Relaxed structures: amorphous Fe70P20Ta10

A learned potential made each cell by melting and quenching, and DFT then relaxed it at 0 K.

A cell of the glass, with its volume free (Fe70P20Ta10), relaxed in r2SCAN:
100
Lattice="10.7606 0 0 0 10.7606 0 0 0 10.7606" pbc="T T T"
P 1.655 8.652 0.004
Ta 8.843 1.798 0.149
Fe 5.102 4.622 0.102
Fe 2.237 5.106 0.085
Fe 0.886 2.999 0.299
Fe 10.048 4.803 0.523
Fe 3.625 9.994 0.849
Fe 2.497 1.33 1.025
Fe 5.247 1.86 1.041
Fe 6.643 10.621 1.013
Fe 7.436 3.9 1.163
Fe 9.334 10.182 1.233
P 9.692 7.182 1.335
Fe 7.74 8.476 1.523
P 5.387 8.641 1.508
P 0.102 1.204 1.576
Fe 3.309 3.403 1.567
Fe 1.286 7.016 1.646
Fe 5.784 6.421 1.679
Fe 3.505 5.698 2.089
Fe 1.154 9.74 2.081
Fe 1.288 4.53 2.382
Fe 9.952 3.171 2.603
Fe 5.506 4.074 2.62
Fe 7.99 6.207 2.627
Ta 7.347 1.682 2.81
P 2.926 0.144 2.928
Fe 5.189 10.432 2.905
Fe 3.659 8.155 2.961
Fe 1.566 2.175 3.138
Fe 9.837 8.577 3.165
P 7.891 4.088 3.284
Fe 9.836 0.505 3.445
Fe 4.34 1.94 3.355
Fe 7.59 10.003 3.571
Fe 6.427 7.844 3.671
P 1.254 8.062 3.707
Ta 10.292 5.977 3.786
Fe 4.827 6.021 4.107
Fe 2.213 6.128 4.096
Fe 3.297 3.987 4.153
Fe 1.204 10.186 4.55
Fe 6.286 3.313 4.817
P 10.664 1.924 4.853
Fe 0.864 3.968 4.86
Fe 7.308 5.5 4.906
P 5.074 9.166 4.857
Fe 9.066 3.485 5.012
Fe 3.483 -0.001 5.089
P 9.366 9.69 5.13
Fe 8.505 7.546 5.164
Ta 5.939 0.802 5.285
Fe 2.92 8.152 5.438
Fe 8.485 1.117 5.734
P 4.273 2.505 5.73
Fe 1.98 1.737 5.836
Fe 0.306 8.169 5.955
Fe 7.167 9.377 5.956
P 3.483 5.897 6.064
Fe 9.747 5.506 6.32
Fe 1.358 5.751 6.337
Ta 5.605 7.211 6.303
Fe 10.732 0.278 6.537
Fe 5.221 4.577 6.512
Fe 10.549 2.942 6.939
P 2.125 10.178 6.905
P 7.696 6.108 7.021
Ta 7.567 3.505 7.115
Fe 2.792 3.62 7.112
Fe 4.602 9.61 7.098
Fe 9.006 9.633 7.465
Fe 6.745 0.284 7.647
Fe 4.014 1.147 7.625
Fe 2.497 7.556 7.811
P 0.018 6.921 7.928
Fe 8.846 1.468 8.159
Fe 7.284 8.129 8.235
Fe 0.602 9.137 8.479
Ta 1.382 1.468 8.585
P 5.36 3.682 8.609
Fe 3.69 5.483 8.601
P 4.806 7.842 8.625
Ta 1.026 4.671 8.687
Fe 9.067 5.569 8.7
Fe 6.208 5.799 8.718
Fe 2.924 9.695 9.058
P 9.789 3.35 9.184
P 9.9 10.625 9.402
Fe 5.307 10.137 9.502
Fe 6.242 1.718 9.568
Fe 3.283 3.155 9.698
Fe 7.53 3.777 9.66
Fe 7.715 10.287 9.725
Fe 9.156 8.346 9.846
P 3.705 0.944 9.951
Fe 0.297 6.818 10.206
Fe 6.318 8.161 10.323
Fe 0.939 0.014 10.626
Ta 7.778 6.187 10.731
Ta 3.715 7.262 10.752

A cell of the glass, with its volume free (Fe70P20Ta10), relaxed in r2SCAN:
100
Lattice="10.7401 0 0 0 10.7401 0 0 0 10.7401" pbc="T T T"
Fe 7.405 2.319 0.032
Ta 0.785 10.387 0.088
Fe 9.493 6.436 0.192
Fe 4.85 1.867 0.27
Fe 1.275 7.892 0.338
Fe 5.308 8.372 0.507
P 7.277 6.982 0.903
P 4.722 4.655 1.033
Fe 7.126 4.675 1.027
P 1.161 4.057 1.126
Fe 3.498 7.04 1.241
Fe 9.7 8.586 1.377
P 2.834 9.239 1.543
P 9.725 0.33 1.631
Fe 2.656 0.835 1.577
Fe 9.631 4.075 1.586
Fe 4.869 10.317 1.631
Fe 3.091 3.112 1.758
Fe 6.864 0.857 1.884
Fe 0.559 1.943 1.933
Fe 7.244 9.144 1.919
Fe 0.534 6.245 1.971
P 7.851 2.854 2.3
Fe 5.728 6.184 2.33
P 4.62 1.495 2.669
Fe 8.473 6.654 2.722
Fe 5.588 3.506 2.756
Fe 0.884 9.987 2.794
Ta 3.139 5.41 3.047
Fe 2.003 7.814 3.195
Fe 1.028 3.937 3.445
Ta 4.722 8.192 3.397
Fe 3.357 10.408 3.631
P 9.973 5.344 3.692
Ta 8.725 10.524 3.778
Fe 9.601 2.878 3.9
Fe 7.625 4.553 3.93
Fe 6.02 10.488 3.906
Ta 10.183 8.001 4.131
Fe 1.046 1.385 4.235
Fe 7.357 1.824 4.274
P 6.704 6.601 4.296
Ta 3.325 2.713 4.449
Fe 4.946 5.247 4.814
Fe 7.346 8.649 4.83
Fe 1.02 6.128 4.863
P 5.788 3.199 5.001
P 0.095 10.24 4.964
Fe 3.387 7.017 5.276
P 2.938 0.449 5.627
Fe 8.741 6.348 5.564
Fe 1.82 8.847 5.646
Fe 4.712 9.482 5.72
Fe 5.108 1.141 5.828
Fe 0.788 3.227 5.795
P 2.768 4.803 5.785
P 8.972 3.955 5.983
Ta 9.427 1.445 6.149
Fe 5.726 7.357 6.244
Fe 7.154 10.647 6.31
Fe 6.799 5.014 6.492
Fe 9.545 9.505 6.634
Fe 1.021 0.373 6.754
Fe 7.048 2.512 6.764
Fe 4.63 3.591 6.884
Fe 10.493 7.379 6.943
P 3.626 8.135 7.237
Fe 2.893 2.019 7.301
Fe 10.65 4.989 7.265
Fe 2.003 6.6 7.284
Fe 7.918 7.924 7.261
Fe 3.447 10.297 7.673
Fe 4.295 5.833 7.811
Fe 2.126 4.279 7.995
Fe 0.544 2.452 8.14
Fe 9.022 3.267 8.207
Ta 5.263 1.217 8.416
P 6.521 6.497 8.35
Fe 1.354 8.913 8.396
P 7.935 9.862 8.429
Fe 8.873 6.026 8.527
Fe 5.499 8.876 8.513
Fe 10.137 0.282 8.585
Fe 7.809 1.292 8.665
P 1.84 0.53 8.832
Ta 6.366 4.034 9.009
P 3.921 3.246 9.076
Fe 0.653 6.532 9.228
Fe 9.854 8.5 9.359
Fe 3.344 7.781 9.498
Fe 0.114 4.326 9.818
Fe 7.49 8.162 9.854
Fe 3.714 10.227 10.133
P 8.618 4.337 10.165
Fe 2.013 2.337 10.283
Ta 2.755 5.221 10.347
Fe 5.408 6.247 10.279
Fe 6.305 10.507 10.364
Fe 9.954 2.086 10.478
Fe 8.67 10.483 10.532

A cell of the glass, with its volume free (Fe70P20Ta10), relaxed in r2SCAN:
100
Lattice="10.7417 0 0 0 10.7417 0 0 0 10.7417" pbc="T T T"
Fe 6.396 1.063 0.136
Fe 4.222 2.307 0.067
Fe 9.242 8.367 0.139
Fe 2.346 0.911 0.196
Fe 1.183 5.361 0.166
Fe 0.466 10.095 0.203
Fe 3.515 4.757 0.344
P 5.506 6.072 0.355
Ta 7.948 5.186 0.849
Fe 2.796 9.206 0.812
Fe 6.945 9.583 0.928
Fe 8.239 2.337 0.951
Fe 0.052 1.611 1.09
P 1.415 3.404 1.111
P 1.902 7.116 1.51
P 5.864 2.682 1.635
Fe 6.717 7.277 1.79
Fe 10.34 6.555 1.857
Fe 4.041 6.702 1.974
Fe 9.196 10.553 1.983
Fe 10.026 4.053 2.055
Ta 4.591 0.301 2.201
Fe 0.404 8.801 2.208
Fe 3.152 2.644 2.281
Fe 5.828 4.851 2.262
P 8.703 8.214 2.306
Fe 1.792 0.219 2.361
P 5.052 8.654 2.377
Fe 7.073 1.064 2.75
Fe 1.815 5.192 2.792
P 9.314 2.037 2.902
Fe 7.54 3.574 3.245
Fe 2.864 8.51 3.26
P 3.97 4.975 3.384
Fe 8.328 5.962 3.385
Fe 0.961 2.872 3.53
Fe 7.019 9.477 3.493
Fe 5.037 2.543 3.762
Fe 0.014 0.674 3.869
P 10.516 5.427 3.864
P 1.183 9.625 4.235
Ta 5.724 6.931 4.301
Fe 9.524 9.084 4.298
Fe 0.744 7.431 4.649
Ta 2.942 0.903 4.686
Fe 9.447 3.6 4.73
Fe 4.637 9.236 4.699
Fe 2.984 3.566 4.768
Fe 5.778 0.605 4.857
Fe 3.08 6.577 4.938
Ta 8.536 0.75 5.044
Fe 5.339 4.421 5.103
P 7.97 7.543 5.161
P 6.945 2.783 5.424
Fe 7.657 5.081 5.729
Ta 1.028 4.722 5.824
Fe 2.589 9.052 5.93
Fe 0.254 1.814 6.006
Fe 6.811 9.412 6.011
Fe 9.689 6.288 6.206
Fe 0.307 10.131 6.308
Fe 4.633 2.332 6.433
P 5.73 5.838 6.741
Fe 9.268 8.708 6.651
Fe 3.577 5.071 6.824
Fe 4.28 7.697 6.883
P 2.173 0.379 7.017
Fe 6.813 1.186 7.02
Fe 2.346 2.746 7.031
Fe 8.845 2.958 7.061
Ta 4.605 10.382 7.201
Ta 1.426 7.319 7.342
Fe 7.226 7.359 7.397
Fe 6.333 3.705 7.593
Fe 8.88 0.284 7.666
P 0.279 3.306 7.774
Fe 0.227 5.375 8.472
Fe 9.509 7.166 8.543
Fe 8.007 5.197 8.56
Fe 3.192 1.332 8.749
Fe 4.064 3.678 8.724
Fe 10.589 9.346 8.696
Ta 0.495 1.041 8.824
P 5.429 1.678 8.81
P 2.55 5.527 8.845
P 8.37 9.045 8.813
Fe 5.231 6.001 8.906
P 4.965 8.532 8.942
Fe 2.331 9.538 8.981
Fe 6.633 10.285 8.966
Fe 7.769 2.149 9.078
Fe 1.839 3.288 9.599
Fe 6.921 7.569 9.903
Ta 9.803 3.402 10.036
Fe 3.26 7.293 10.075
Fe 6.147 3.816 10.237
Fe 4.434 10.459 10.184
Fe 8.93 0.263 10.273
P 9.836 5.963 10.347
Fe 0.835 7.719 10.277

A cell of the glass, with its volume free (Fe70P20Ta10), relaxed in r2SCAN:
100
Lattice="10.7359 0 0 0 10.7359 0 0 0 10.7359" pbc="T T T"
Fe 8.696 0.494 0.014
P 3.942 0.405 0.075
Fe 1.974 5.888 0.148
Fe 4.752 2.559 0.166
Fe 6.375 4.628 0.194
Fe 9.128 4.71 0.266
Fe 4.099 4.986 0.259
Fe 7.142 2.288 0.837
P 9.577 7.776 0.802
Fe 4.566 9.236 1.043
Fe 1.992 10.304 1.066
P 3.259 7.344 1.238
Ta 9.821 2.598 1.597
Fe 2.391 3.756 1.627
Fe 1.078 8.072 1.585
Ta 7.552 9.071 1.607
Fe 10.24 10.295 1.79
Ta 5.581 6.748 1.874
P 1.234 1.538 2.029
P 7.74 4.119 2.001
Ta 0.245 5.565 2.026
Fe 5.817 0.595 2.096
Fe 8.286 6.292 2.072
P 8.251 0.675 2.277
Fe 3.514 1.395 2.263
Ta 5.167 3.755 2.416
Fe 2.952 5.76 2.925
Fe 3.099 9.029 2.96
Fe 9.649 8.338 3.189
P 5.601 9.061 3.186
Fe 7.359 2.363 3.438
Fe 1.069 3.172 3.595
P 0.808 9.683 3.559
Fe 9.465 4.135 3.685
P 5.123 1.859 3.982
Fe 7.167 4.993 3.98
Fe 1.156 7.44 4.021
Fe 7.102 7.447 3.996
P 5.016 5.635 4.122
P 9.769 6.375 4.211
Fe 7.951 10.063 4.242
Fe 2.17 0.794 4.317
Ta 9.932 1.126 4.266
Fe 3.375 3.567 4.355
Fe 4.574 10.481 4.535
Fe 1.129 5.211 4.819
Fe 4.255 7.737 4.774
P 8.357 2.984 5.277
Fe 2.296 9.174 5.356
Fe 5.642 3.764 5.462
Fe 6.811 1.193 5.6
P 1.821 2.705 5.85
Fe 8.672 5.336 5.845
Fe 8.547 7.892 5.809
Fe 6.148 9.027 5.784
Fe 10.559 9.715 5.773
Fe 3.949 1.546 5.966
Fe 10.472 3.554 5.952
Fe 3.712 5.487 5.991
P 2.127 7.039 6.149
Fe 6.285 6.352 6.155
Fe 10.681 6.551 6.614
Fe 1.616 0.464 6.744
Fe 8.254 10.11 6.701
Fe 3.92 10.013 6.89
Fe 9.343 1.699 6.955
Fe 7.535 3.761 7.162
Fe 3.502 3.567 7.275
Fe 1.371 4.779 7.324
Fe 4.106 7.602 7.316
P 5.517 2.557 7.379
Fe 6.018 0.183 7.7
P 9.908 8.426 7.651
Fe 1.518 8.67 7.769
Fe 8.238 6.508 7.935
Fe 6.317 8.091 8.077
Fe 9.877 4.553 8.181
Fe 10.372 0.008 8.304
Ta 0.986 2.37 8.306
Ta 5.439 5.131 8.332
P 8.058 0.652 8.625
Fe 2.809 6.074 8.593
Fe 4.004 1.43 8.692
Fe 2.136 10.659 9.12
P 7.8 4.618 9.185
Fe 4.363 9.483 9.155
Fe 6.749 2.46 9.262
Fe 9.22 2.554 9.446
P 2.872 3.845 9.423
Ta 10.677 6.699 9.503
Ta 8.429 9.003 9.483
Fe 4.535 7.054 9.951
Fe 2.376 8.233 9.995
Fe 0.206 9.319 10.186
Fe 6.209 0.215 10.324
Fe 0.59 4.063 10.278
Fe 7.476 6.681 10.368
P 6.152 8.512 10.379
Fe 0.268 1.038 10.553
Fe 2.353 2.013 10.679
